Relaxed point defects in Ti5Si4 (P41212)

Each is one defect in a periodic cell, named by the atoms that it adds and removes. Nearby atoms may have rearranged, and its site needn't be the most stable one. Unless it was free, the lattice is the bulk crystal's, which may come from another functional.

Fe in place of one Ti atom (FeSi32Ti39, net moment 1.4 μB), relaxed in r2SCAN:
72
Lattice="6.6844 6.6844 0 -6.6844 6.6844 0 0 0 12.1566" pbc="T T T"
Ti 1.145 7.828 0.001
Fe -5.517 7.85 0.002
Ti 3.329 5.645 0.383
Ti -3.372 5.656 0.388
Si 1.342 3.644 0.76
Si 1.335 10.335 0.765
Si -1.379 7.633 0.947
Si 5.293 7.631 0.953
Ti 0.027 5.683 1.475
Ti -3.378 9.034 1.547
Ti 0.039 12.396 1.456
Ti 3.315 9.039 1.557
Si -1.972 4.305 2.101
Si -1.961 10.985 2.094
Si -4.69 7.018 2.243
Si 2.011 6.991 2.272
Ti 0.026 2.317 2.643
Ti 0.017 9.004 2.643
Ti -4.49 4.507 3.027
Ti 2.201 4.486 3.033
Ti -2.322 6.671 3.42
Ti 4.382 6.668 3.43
Si -0.302 4.678 3.806
Si -0.303 11.369 3.799
Si -4.291 8.655 3.967
Si 2.39 8.657 3.978
Ti -2.343 3.373 4.519
Ti -2.341 10.058 4.515
Ti -5.686 6.665 4.583
Ti 1 6.657 4.599
Si -0.946 1.38 5.147
Si -0.954 8.058 5.138
Si -3.647 5.355 5.308
Si 3.042 5.351 5.312
Ti 1.035 3.358 5.685
Ti 1.031 10.053 5.686
Ti -1.144 5.539 6.08
Ti -1.14 12.228 6.08
Ti -3.325 7.718 6.474
Ti 3.37 7.714 6.474
Si -1.332 9.724 6.847
Si -1.328 3.036 6.851
Si -5.303 5.737 7.012
Si 1.375 5.729 7.022
Ti -0.018 0.997 7.576
Ti -3.31 4.34 7.64
Ti 3.375 4.343 7.644
Ti -0.026 7.683 7.56
Si 1.972 2.392 8.193
Si 1.974 9.073 8.181
Si -2.005 6.381 8.353
Si 4.686 6.38 8.36
Ti -0.012 4.361 8.739
Ti -0.015 11.065 8.729
Ti -2.175 2.193 9.132
Ti -2.197 8.884 9.126
Ti -4.366 6.71 9.517
Ti 2.322 6.699 9.516
Si 0.335 1.994 9.916
Si 0.308 8.694 9.887
Si -2.378 4.711 10.058
Si 4.302 4.722 10.065
Ti 2.352 3.305 10.612
Ti 2.357 9.998 10.602
Ti -1 6.709 10.684
Ti 5.714 6.722 10.703
Si 0.951 5.304 11.212
Si 0.949 11.976 11.206
Si -3.038 8.025 11.399
Si 3.652 8.017 11.394
Ti -1.027 3.311 11.771
Ti -1.038 10.011 11.776

Fe in place of one Si atom (FeSi31Ti40, net moment 1.4 μB), relaxed in r2SCAN:
72
Lattice="6.6844 6.6844 0 -6.6844 6.6844 0 0 0 12.1566" pbc="T T T"
Ti -5.532 7.813 0.007
Ti -3.368 5.656 0.402
Ti 3.32 5.67 0.396
Si 1.331 3.642 0.772
Si 1.341 10.336 0.773
Si -1.355 7.636 0.946
Si 5.31 7.622 0.951
Ti 0.053 5.665 1.427
Ti 0.034 12.368 1.492
Ti -3.365 9.016 1.558
Ti 3.322 9.03 1.569
Si -1.957 4.295 2.093
Si -1.964 10.972 2.101
Si -4.673 6.987 2.28
Si 2.009 6.988 2.278
Ti 0.031 2.307 2.644
Ti 0.026 9.001 2.659
Ti -4.481 4.489 3.044
Ti 2.207 4.488 3.043
Ti -2.312 6.667 3.431
Ti 4.376 6.661 3.429
Si -0.292 4.685 3.798
Si -0.301 11.363 3.814
Si -4.287 8.649 3.983
Si 2.395 8.656 3.986
Ti -2.337 3.376 4.511
Ti -2.34 10.058 4.526
Ti -5.683 6.659 4.603
Ti 1.002 6.664 4.599
Si -0.951 1.375 5.136
Si -0.948 8.066 5.139
Si -3.642 5.353 5.316
Si 3.044 5.356 5.312
Ti 1.033 3.365 5.683
Ti 1.032 10.055 5.693
Ti -1.144 5.548 6.075
Ti 5.543 5.545 6.086
Ti -3.319 7.72 6.469
Ti 3.36 7.72 6.469
Si -1.341 3.04 6.834
Si -1.333 9.728 6.853
Si -5.308 5.737 7.022
Si 1.382 5.744 7.007
Ti -0.029 1.003 7.562
Ti 3.369 4.346 7.642
Ti -3.312 4.352 7.647
Ti -0.025 7.688 7.563
Si 1.969 2.391 8.179
Si 1.965 9.088 8.175
Si -2.012 6.395 8.355
Si 4.671 6.386 8.358
Ti -0.036 4.371 8.677
Ti -0.019 11.077 8.738
Ti -2.192 2.206 9.118
Ti -2.192 8.895 9.126
Ti -4.38 6.707 9.516
Ti 2.293 6.707 9.541
Si 0.3 2.023 9.888
Si 0.311 8.721 9.887
Si -2.366 4.719 10.063
Si 4.284 4.735 10.078
Ti 2.34 3.325 10.617
Ti 2.357 10.016 10.6
Ti -0.92 6.685 10.686
Ti 5.694 6.722 10.674
Fe 0.912 5.215 11.117
Si 0.95 11.996 11.222
Si -3.02 8.01 11.388
Si 3.657 8.031 11.396
Ti -1.053 3.286 11.785
Ti -1.03 10.012 11.772
Ti 1.161 7.853 12.152
